Relaxed structures: amorphous Si0.6Y0.4O1.1N0.47 on 4H-SiC

The learned potential PET-MAD made the insulator by melting and quenching. DFT then relaxed each cell, the stacks only partly.

A periodic stack with two interfaces, and hydrogen caps where the channel is cut (C120H24N22O51Si144Y16), relaxed in r2SCAN:
377
Lattice="9.2284 5.328 0 -9.2284 5.328 0 0 0 43.8846" pbc="T T T"
Si -1.534 2.607 0.043
Si 1.55 2.624 0.023
Si 6.159 5.316 0.033
Si 1.513 7.958 0
Si 0.007 5.292 0.077
Si -1.531 7.935 0.113
Si -0.029 10.636 0.092
C 3.068 7.077 0.533
C 3.099 1.792 0.645
C -4.635 4.415 0.606
C -1.533 4.391 0.613
C 4.62 4.422 0.554
C 6.124 7.094 0.607
C 1.547 9.752 0.557
C 0.01 1.753 0.676
C 1.541 4.402 0.661
C -3.058 7.049 0.65
C 0.012 7.075 0.69
C -1.555 9.724 0.674
Si 0.005 1.776 2.538
Si 3.086 1.78 2.509
Si -7.682 4.437 2.496
Si -4.62 4.434 2.486
Si -1.54 4.429 2.514
Si 1.541 4.429 2.529
Si 4.614 4.434 2.486
Si -3.079 7.09 2.517
Si 3.079 7.102 2.475
Si 6.139 7.107 2.5
Si -1.545 9.759 2.543
Si 0.005 7.098 2.55
C -1.538 0.888 3.142
C 1.538 0.888 3.142
C -6.152 3.552 3.142
C -3.076 3.552 3.142
C 0 3.552 3.142
C 3.076 3.552 3.142
C 6.152 3.552 3.142
C -4.614 6.216 3.142
C -1.538 6.216 3.142
C 1.538 6.216 3.142
C 4.614 6.216 3.142
C 0 8.88 3.142
Si -1.538 0.888 5.036
Si 1.538 0.888 5.036
Si -6.152 3.552 5.036
Si -3.076 3.552 5.036
Si 0 3.552 5.036
Si 3.076 3.552 5.036
Si 6.152 3.552 5.036
Si -4.614 6.216 5.036
Si -1.538 6.216 5.036
Si 1.538 6.216 5.036
Si 4.614 6.216 5.036
Si 0 8.88 5.036
C -3.076 1.776 5.666
C 0 1.776 5.666
C 3.076 1.776 5.666
C -7.69 4.44 5.666
C -4.614 4.44 5.666
C -1.538 4.44 5.666
C 1.538 4.44 5.666
C 4.614 4.44 5.666
C 7.69 4.44 5.666
C -3.076 7.104 5.666
C 0 7.104 5.666
C 3.076 7.104 5.666
Si -3.076 1.776 7.554
Si 0 1.776 7.554
Si 3.076 1.776 7.554
Si -7.69 4.44 7.554
Si -4.614 4.44 7.554
Si -1.538 4.44 7.554
Si 1.538 4.44 7.554
Si 4.614 4.44 7.554
Si 7.69 4.44 7.554
Si -3.076 7.104 7.554
Si 0 7.104 7.554
Si 3.076 7.104 7.554
C 0 0 8.178
C -4.614 2.664 8.178
C -1.538 2.664 8.178
C 1.538 2.664 8.178
C 4.614 2.664 8.178
C -6.152 5.328 8.178
C -3.076 5.328 8.178
C 0 5.328 8.178
C 3.076 5.328 8.178
C 6.152 5.328 8.178
C -1.538 7.992 8.178
C 1.538 7.992 8.178
Si 0 0 10.071
Si -4.614 2.664 10.071
Si -1.538 2.664 10.071
Si 1.538 2.664 10.071
Si 4.614 2.664 10.071
Si -6.152 5.328 10.071
Si -3.076 5.328 10.071
Si 0 5.328 10.071
Si 3.076 5.328 10.071
Si 6.152 5.328 10.071
Si -1.538 7.992 10.071
Si 1.538 7.992 10.071
C -3.076 1.776 10.702
C 0 1.776 10.702
C 3.076 1.776 10.702
C -7.69 4.44 10.702
C -4.614 4.44 10.702
C -1.538 4.44 10.702
C 1.538 4.44 10.702
C 4.614 4.44 10.702
C 7.69 4.44 10.702
C -3.076 7.104 10.702
C 0 7.104 10.702
C 3.076 7.104 10.702
H -3.076 1.776 11.772
H 0 1.776 11.772
H 3.076 1.776 11.772
H -7.69 4.44 11.772
H -4.614 4.44 11.772
H -1.538 4.44 11.772
H 1.538 4.44 11.772
H 4.614 4.44 11.772
H 7.69 4.44 11.772
H -3.076 7.104 11.772
H 0 7.104 11.772
H 3.076 7.104 11.772
H -3.076 1.776 15.632
H 0 1.776 15.632
H 3.076 1.776 15.632
H -7.69 4.44 15.632
H -4.614 4.44 15.632
H -1.538 4.44 15.632
H 1.538 4.44 15.632
H 4.614 4.44 15.632
H 7.69 4.44 15.632
H -3.076 7.104 15.632
H 0 7.104 15.632
H 3.076 7.104 15.632
C -3.076 1.776 16.702
C 0 1.776 16.702
C 3.076 1.776 16.702
C -7.69 4.44 16.702
C -4.614 4.44 16.702
C -1.538 4.44 16.702
C 1.538 4.44 16.702
C 4.614 4.44 16.702
C 7.69 4.44 16.702
C -3.076 7.104 16.702
C 0 7.104 16.702
C 3.076 7.104 16.702
Si 0 0 17.333
Si -4.614 2.664 17.333
Si -1.538 2.664 17.333
Si 1.538 2.664 17.333
Si 4.614 2.664 17.333
Si -6.152 5.328 17.333
Si -3.076 5.328 17.333
Si 0 5.328 17.333
Si 3.076 5.328 17.333
Si 6.152 5.328 17.333
Si -1.538 7.992 17.333
Si 1.538 7.992 17.333
C 0 0 19.227
C -4.614 2.664 19.227
C -1.538 2.664 19.227
C 1.538 2.664 19.227
C 4.614 2.664 19.227
C -6.152 5.328 19.227
C -3.076 5.328 19.227
C 0 5.328 19.227
C 3.076 5.328 19.227
C 6.152 5.328 19.227
C -1.538 7.992 19.227
C 1.538 7.992 19.227
Si -3.076 1.776 19.85
Si 0 1.776 19.85
Si 3.076 1.776 19.85
Si -7.69 4.44 19.85
Si -4.614 4.44 19.85
Si -1.538 4.44 19.85
Si 1.538 4.44 19.85
Si 4.614 4.44 19.85
Si 7.69 4.44 19.85
Si -3.076 7.104 19.85
Si 0 7.104 19.85
Si 3.076 7.104 19.85
C -3.076 1.776 21.738
C 0 1.776 21.738
C 3.076 1.776 21.738
C -7.69 4.44 21.738
C -4.614 4.44 21.738
C -1.538 4.44 21.738
C 1.538 4.44 21.738
C 4.614 4.44 21.738
C 7.69 4.44 21.738
C -3.076 7.104 21.738
C 0 7.104 21.738
C 3.076 7.104 21.738
Si -1.538 0.888 22.369
Si 1.538 0.888 22.369
Si -6.152 3.552 22.369
Si -3.076 3.552 22.369
Si 0 3.552 22.369
Si 3.076 3.552 22.369
Si 6.152 3.552 22.369
Si -4.614 6.216 22.369
Si -1.538 6.216 22.369
Si 1.538 6.216 22.369
Si 4.614 6.216 22.369
Si 0 8.88 22.369
C -1.538 0.888 24.262
C 1.538 0.888 24.262
C -6.152 3.552 24.262
C -3.076 3.552 24.262
C 0 3.552 24.262
C 3.076 3.552 24.262
C 6.152 3.552 24.262
C -4.614 6.216 24.262
C -1.538 6.216 24.262
C 1.538 6.216 24.262
C 4.614 6.216 24.262
C 0 8.88 24.262
Si -3.071 1.779 24.866
Si 0.001 1.782 24.908
Si -4.614 4.449 24.89
Si -1.539 4.441 24.865
Si 1.537 4.435 24.884
Si 4.613 4.443 24.926
Si 7.685 4.448 24.892
Si -7.684 4.453 24.868
Si -6.145 7.105 24.938
Si -3.076 7.115 24.914
Si -0.008 7.099 24.87
Si 3.074 7.099 24.863
C -3.071 1.808 26.726
C 1.531 4.437 26.747
C -7.678 4.479 26.738
C -1.545 4.464 26.728
C -0.015 7.109 26.742
C 3.063 7.114 26.737
C -0.001 1.808 26.837
C -4.609 4.473 26.776
C 7.68 4.485 26.781
C -3.068 7.151 26.829
C 3.098 1.788 26.874
C 4.61 4.479 26.882
Si 1.528 8.01 27.233
Si -4.627 2.683 27.341
Si 0.011 0.028 27.364
Si -1.564 2.708 27.383
Si -0.005 5.33 27.357
Si -3.066 5.363 27.361
Si 3.018 5.357 27.409
Si 6.162 5.407 27.408
Si 1.554 2.68 27.509
Si 4.639 2.696 27.538
Si -6.134 5.321 27.475
Si -1.512 8.038 27.454
O 1.42 8.138 28.878
O -2.862 5.359 29.012
O 2.703 5.351 29.041
N 4.612 7.905 29.009
O 0.107 10.546 29.037
N -0.054 5.115 29.1
O -6.091 5.207 29.131
O 6.224 5.676 29.102
N -1.306 8.229 29.144
N -1.792 2.85 29.157
N 1.574 2.792 29.229
O -4.474 8.046 29.201
Si 0.13 8.958 29.585
Si -3.264 1.951 29.725
Si 1.485 4.432 29.721
Si -1.596 4.576 29.686
Y 3.035 8.408 30.464
Y 6.375 3.704 30.611
Y -5.789 6.795 30.592
Y -0.307 2.056 30.875
O 0.71 8.907 31.066
O 1.431 4.504 31.311
O -1.632 4.659 31.292
N -3.381 2.084 31.398
O 1.563 1.309 31.671
O 7.667 5.556 31.657
O 2.511 6.836 31.952
Y 0.098 6.454 32.17
O -1.641 8.058 32.182
O -4.252 6.453 32.275
Si 6.222 6.071 32.427
N -5.762 4.003 32.545
N 5.264 4.669 32.561
Y -3.514 4.134 32.651
N -0.204 2.51 33.135
Y -0.052 9.794 33.056
Si 1.369 1.932 33.213
Si 2.688 7.958 33.196
Y 2.892 4.99 33.413
O 2.723 2.727 33.604
Y -3.281 7.956 33.632
O 1.117 8.101 33.604
O 0.751 5.284 33.74
O -2.601 1.534 33.85
O -7.886 5.887 34.071
O 3.44 7.11 34.348
Si -1.251 2.285 34.407
Y -5.807 5.605 34.525
O -1.446 6.944 34.71
O -4.094 4.266 34.805
O -1.727 3.73 35.07
N -0.887 9.61 35.167
O -4.256 6.937 35.375
O -0.624 1.603 35.733
Y -0.059 5.308 35.689
Si -0.931 8.062 35.814
O 2.317 5.222 35.897
O -6.867 4.314 36.018
Si -3.107 3.997 36.07
O 4.737 4.257 36.399
Si 8.409 5.454 36.37
O 0.412 7.369 36.43
Y 2.681 7.497 36.443
Si -3.404 6.818 36.757
O -3.592 2.745 36.939
N -2.681 5.328 37.03
N -2.246 8.092 36.968
Si 3.329 4.751 37.082
O 6.908 5.523 37.099
Si 6.048 4.123 37.392
Si -7.345 4.765 37.514
N -9.006 5.201 37.708
O -6.508 6.127 37.702
N 2.549 3.482 37.909
O 0.009 4.691 37.858
O 3.687 6.126 37.908
O -4.385 7.367 37.942
Si 3.334 2.068 38.442
O 2.377 8.842 38.432
Si 1.023 3.73 38.639
Y 5.825 6.824 38.697
O 0.232 2.348 38.889
O 5.6 4.434 38.914
Si 0.032 0.737 39.234
Y -1.761 5.372 39.188
O -2.711 3.351 39.951
O 1.338 4.476 40.05
N 7.718 5.918 39.982
O 3.245 2.041 40.07
O -3.156 6.796 40.123
O -0.369 7.034 40.061
N -7.931 5.626 40.241
O -4.688 4.857 40.261
Y 2.578 9.132 40.636
Y -2.798 8.808 40.719
Si 2.165 1.391 41.192
Si -3.684 3.833 41.187
Si -4.261 6.285 41.315
Si -1.49 0.87 41.623
Si 1.49 4.387 41.638
Si -0.061 6.974 41.606
N -4.705 2.753 41.989
N 1.527 2.73 42.146
N -6.077 5.676 42.143
N -4.299 7.832 42.132
O 2.853 5.126 42.206
N -3.143 5.164 42.159
N 0.175 5.383 42.232
O 6.393 5.354 42.238
O 1.271 7.882 42.176
O -1.553 2.375 42.278
O -1.312 7.821 42.333
O 8.972 5.412 42.364
Si 4.586 7.991 43.71
Si 3.058 5.28 43.846
Si -6.124 5.384 43.84
Si -4.559 7.951 43.793
Si -3.078 5.267 43.868

A periodic stack with two interfaces, and hydrogen caps where the channel is cut (C120H24N22O51Si144Y16), relaxed in r2SCAN:
377
Lattice="9.2284 5.328 0 -9.2284 5.328 0 0 0 44.1074" pbc="T T T"
Si -1.521 7.986 0.045
Si -6.178 5.331 0.099
Si -3.123 5.321 0.096
Si 0.028 10.626 0.131
Si -4.62 7.972 0.374
C 4.619 4.45 0.52
C 6.111 7.091 0.518
C -0.002 1.759 0.623
C -1.554 4.41 0.593
C 1.524 4.462 0.574
C -0.027 7.066 0.616
C 3.082 7.091 0.56
C -1.539 9.765 0.639
C 3.048 1.795 0.665
C -4.648 4.443 0.689
C -3.058 7.122 0.694
C 1.53 9.738 0.697
Si -0.003 1.778 2.508
Si -4.622 4.426 2.53
Si -1.535 4.428 2.487
Si 7.691 4.444 2.526
Si 1.53 4.454 2.47
Si 4.614 4.454 2.517
Si -0.001 7.091 2.5
Si 3.077 7.101 2.463
Si 6.141 7.102 2.452
Si 1.538 9.754 2.546
Si 3.066 1.778 2.564
Si -3.065 7.105 2.579
C -1.538 0.888 3.142
C 1.538 0.888 3.142
C -6.152 3.552 3.142
C -3.076 3.552 3.142
C 0 3.552 3.142
C 3.076 3.552 3.142
C 6.152 3.552 3.142
C -4.614 6.216 3.142
C -1.538 6.216 3.142
C 1.538 6.216 3.142
C 4.614 6.216 3.142
C 0 8.88 3.142
Si -1.538 0.888 5.036
Si 1.538 0.888 5.036
Si -6.152 3.552 5.036
Si -3.076 3.552 5.036
Si 0 3.552 5.036
Si 3.076 3.552 5.036
Si 6.152 3.552 5.036
Si -4.614 6.216 5.036
Si -1.538 6.216 5.036
Si 1.538 6.216 5.036
Si 4.614 6.216 5.036
Si 0 8.88 5.036
C -3.076 1.776 5.666
C 0 1.776 5.666
C 3.076 1.776 5.666
C -7.69 4.44 5.666
C -4.614 4.44 5.666
C -1.538 4.44 5.666
C 1.538 4.44 5.666
C 4.614 4.44 5.666
C 7.69 4.44 5.666
C -3.076 7.104 5.666
C 0 7.104 5.666
C 3.076 7.104 5.666
Si -3.076 1.776 7.554
Si 0 1.776 7.554
Si 3.076 1.776 7.554
Si -7.69 4.44 7.554
Si -4.614 4.44 7.554
Si -1.538 4.44 7.554
Si 1.538 4.44 7.554
Si 4.614 4.44 7.554
Si 7.69 4.44 7.554
Si -3.076 7.104 7.554
Si 0 7.104 7.554
Si 3.076 7.104 7.554
C 0 0 8.178
C -4.614 2.664 8.178
C -1.538 2.664 8.178
C 1.538 2.664 8.178
C 4.614 2.664 8.178
C -6.152 5.328 8.178
C -3.076 5.328 8.178
C 0 5.328 8.178
C 3.076 5.328 8.178
C 6.152 5.328 8.178
C -1.538 7.992 8.178
C 1.538 7.992 8.178
Si 0 0 10.071
Si -4.614 2.664 10.071
Si -1.538 2.664 10.071
Si 1.538 2.664 10.071
Si 4.614 2.664 10.071
Si -6.152 5.328 10.071
Si -3.076 5.328 10.071
Si 0 5.328 10.071
Si 3.076 5.328 10.071
Si 6.152 5.328 10.071
Si -1.538 7.992 10.071
Si 1.538 7.992 10.071
C -3.076 1.776 10.702
C 0 1.776 10.702
C 3.076 1.776 10.702
C -7.69 4.44 10.702
C -4.614 4.44 10.702
C -1.538 4.44 10.702
C 1.538 4.44 10.702
C 4.614 4.44 10.702
C 7.69 4.44 10.702
C -3.076 7.104 10.702
C 0 7.104 10.702
C 3.076 7.104 10.702
H -3.076 1.776 11.772
H 0 1.776 11.772
H 3.076 1.776 11.772
H -7.69 4.44 11.772
H -4.614 4.44 11.772
H -1.538 4.44 11.772
H 1.538 4.44 11.772
H 4.614 4.44 11.772
H 7.69 4.44 11.772
H -3.076 7.104 11.772
H 0 7.104 11.772
H 3.076 7.104 11.772
H -3.076 1.776 15.632
H 0 1.776 15.632
H 3.076 1.776 15.632
H -7.69 4.44 15.632
H -4.614 4.44 15.632
H -1.538 4.44 15.632
H 1.538 4.44 15.632
H 4.614 4.44 15.632
H 7.69 4.44 15.632
H -3.076 7.104 15.632
H 0 7.104 15.632
H 3.076 7.104 15.632
C -3.076 1.776 16.702
C 0 1.776 16.702
C 3.076 1.776 16.702
C -7.69 4.44 16.702
C -4.614 4.44 16.702
C -1.538 4.44 16.702
C 1.538 4.44 16.702
C 4.614 4.44 16.702
C 7.69 4.44 16.702
C -3.076 7.104 16.702
C 0 7.104 16.702
C 3.076 7.104 16.702
Si 0 0 17.333
Si -4.614 2.664 17.333
Si -1.538 2.664 17.333
Si 1.538 2.664 17.333
Si 4.614 2.664 17.333
Si -6.152 5.328 17.333
Si -3.076 5.328 17.333
Si 0 5.328 17.333
Si 3.076 5.328 17.333
Si 6.152 5.328 17.333
Si -1.538 7.992 17.333
Si 1.538 7.992 17.333
C 0 0 19.227
C -4.614 2.664 19.227
C -1.538 2.664 19.227
C 1.538 2.664 19.227
C 4.614 2.664 19.227
C -6.152 5.328 19.227
C -3.076 5.328 19.227
C 0 5.328 19.227
C 3.076 5.328 19.227
C 6.152 5.328 19.227
C -1.538 7.992 19.227
C 1.538 7.992 19.227
Si -3.076 1.776 19.85
Si 0 1.776 19.85
Si 3.076 1.776 19.85
Si -7.69 4.44 19.85
Si -4.614 4.44 19.85
Si -1.538 4.44 19.85
Si 1.538 4.44 19.85
Si 4.614 4.44 19.85
Si 7.69 4.44 19.85
Si -3.076 7.104 19.85
Si 0 7.104 19.85
Si 3.076 7.104 19.85
C -3.076 1.776 21.738
C 0 1.776 21.738
C 3.076 1.776 21.738
C -7.69 4.44 21.738
C -4.614 4.44 21.738
C -1.538 4.44 21.738
C 1.538 4.44 21.738
C 4.614 4.44 21.738
C 7.69 4.44 21.738
C -3.076 7.104 21.738
C 0 7.104 21.738
C 3.076 7.104 21.738
Si -1.538 0.888 22.369
Si 1.538 0.888 22.369
Si -6.152 3.552 22.369
Si -3.076 3.552 22.369
Si 0 3.552 22.369
Si 3.076 3.552 22.369
Si 6.152 3.552 22.369
Si -4.614 6.216 22.369
Si -1.538 6.216 22.369
Si 1.538 6.216 22.369
Si 4.614 6.216 22.369
Si 0 8.88 22.369
C -1.538 0.888 24.262
C 1.538 0.888 24.262
C -6.152 3.552 24.262
C -3.076 3.552 24.262
C 0 3.552 24.262
C 3.076 3.552 24.262
C 6.152 3.552 24.262
C -4.614 6.216 24.262
C -1.538 6.216 24.262
C 1.538 6.216 24.262
C 4.614 6.216 24.262
C 0 8.88 24.262
Si -3.074 1.777 24.916
Si 0 1.775 24.874
Si -7.681 4.443 24.882
Si -4.609 4.431 24.873
Si -1.537 4.425 24.912
Si 1.53 4.439 24.889
Si 4.597 4.449 24.881
Si -6.135 7.102 24.871
Si -3.073 7.1 24.867
Si -0.002 7.112 24.902
Si 3.079 7.107 24.94
Si -1.528 9.771 24.907
C 0.027 1.778 26.719
C -4.583 4.421 26.718
C -7.644 4.458 26.745
C -3.05 7.098 26.726
C -3.06 1.772 26.838
C -1.546 4.411 26.825
C 1.508 4.438 26.768
C 4.569 4.482 26.757
C 7.718 4.457 26.831
C -6.094 7.102 26.75
C -0.001 7.151 26.828
C 3.075 7.114 26.895
Si 1.583 2.63 27.308
Si 6.136 5.325 27.343
Si 4.655 2.693 27.361
Si -6.082 5.324 27.351
Si -3.077 5.327 27.363
Si -0.042 5.344 27.414
Si -9.131 5.378 27.438
Si -1.571 8 27.409
Si 1.542 8.061 27.446
Si -1.478 2.604 27.499
Si -4.575 2.688 27.518
Si 2.993 5.319 27.468
O 1.704 2.421 28.907
O 5.973 5.042 29.019
O -5.831 5.235 28.983
O -3.25 5.381 29.004
O 2.705 5.191 29.124
N -8.75 5.565 29.101
N -0.085 5.614 29.097
O -1.987 8.063 29.09
O 1.442 8.306 29.08
N -1.267 2.284 29.193
N -4.394 2.878 29.222
Si 5.685 3.392 29.345
Si -4.506 4.509 29.678
Si 0.35 2.002 29.807
Si 1.265 5.096 29.962
Si 1.24 9.641 30.028
Y 6.243 6.856 30.527
N 0.534 3.682 30.577
O 5.2 3.328 30.839
O -0.137 9.237 30.974
Y -1.001 7.071 31.111
O -6.975 4.653 31.205
O 1.253 6.223 31.171
O -4.295 4.82 31.274
O 0.344 1.364 31.408
Si 8.931 5.25 31.949
O 7.375 5.543 32.081
O -2.7 2.906 32.152
Si -3.149 4.433 32.425
Si 5.269 3.203 32.501
N -1.638 5.288 32.514
Y -0.307 3.37 32.779
Si 1.552 6.213 32.795
N -2.493 7.739 32.793
O 3.107 6.639 32.903
O -5.177 7.586 33.019
Y -6.147 5.578 33.146
O 0.602 7.492 33.209
N 5.043 4.678 33.263
O 0.516 10.193 33.301
O 1.166 4.815 33.42
Si -2.433 6.298 33.718
N -3.8 5.106 33.893
Si 4.163 5.907 33.886
O -0.586 1.85 34.234
Si 0.898 8.817 34.195
Y 6.997 5.62 34.44
O 5.182 6.987 34.539
N 2.483 9.01 34.728
O 2.479 1.509 34.911
O 3.254 5.226 35.123
O -1.777 6.612 35.218
Y 4.017 2.999 35.288
O 6.269 3.648 35.508
N -0.182 8.929 35.483
Y -4.663 3.547 35.679
Si -1.617 8.16 35.889
Y 0.628 1.33 35.964
O 7.591 6.225 36.501
Si 2.726 5.798 36.573
O 1.156 6.221 36.634
O -0.547 3.224 37.041
N 3.699 7.058 37.075
Y 1.61 8.543 37.065
O -5.855 4.492 37.311
O -4.645 7.432 37.302
O -3.03 3.008 37.439
O 2.962 4.42 37.419
Si -1.651 2.103 37.558
N -1.661 7.818 37.596
O 1.77 2.178 37.737
Y -0.589 5.323 37.743
O -8.559 5.025 38.022
Si -3.292 7.17 38.101
N -2.958 5.53 38.17
Si 2.183 3.512 38.522
Si -3.237 4.005 38.784
Y -6.22 5.948 38.781
Si 3.81 7.115 38.754
N -1.366 1.456 39.12
O 2.263 7.263 39.203
Si -0.173 0.285 39.294
O 1.004 4.414 39.252
Si -1.437 8.172 39.281
O -4.523 3.06 39.361
O 3.141 3.005 39.72
O 4.539 5.932 39.672
N -3.098 7.923 39.705
O -0.541 6.851 39.774
N -2.063 3.859 39.999
N -0.873 9.543 40.151
N 0.975 0.99 40.353
O -4.609 5.362 40.429
O -6.831 4.175 40.555
Y 0.01 3.032 40.843
Y 4.596 4.105 40.762
Y -2.403 5.905 40.841
Y -3.095 1.967 40.906
Y 1.422 6.451 41.005
Si -5.376 4.357 41.469
Si -7.676 5.274 41.495
Si -1.382 9.623 41.778
N 6.422 5.133 42.221
N -4.681 3.01 42.255
O -0.101 5.278 42.331
O 3.115 5.262 42.314
O -1.495 2.491 42.432
O 1.477 2.68 42.475
N -6.34 5.379 42.535
O 1.42 7.931 42.506
O -1.519 8.119 42.474
O 0.052 10.345 42.502
O -3.3 5.59 42.667
Si -1.55 2.627 44.046
Si -4.66 2.738 43.951
Si -0.042 5.298 43.984
Si 3.047 5.327 43.956
Si 6.197 5.314 43.97
Si 1.51 2.695 44.057
Si 1.518 7.96 44.102
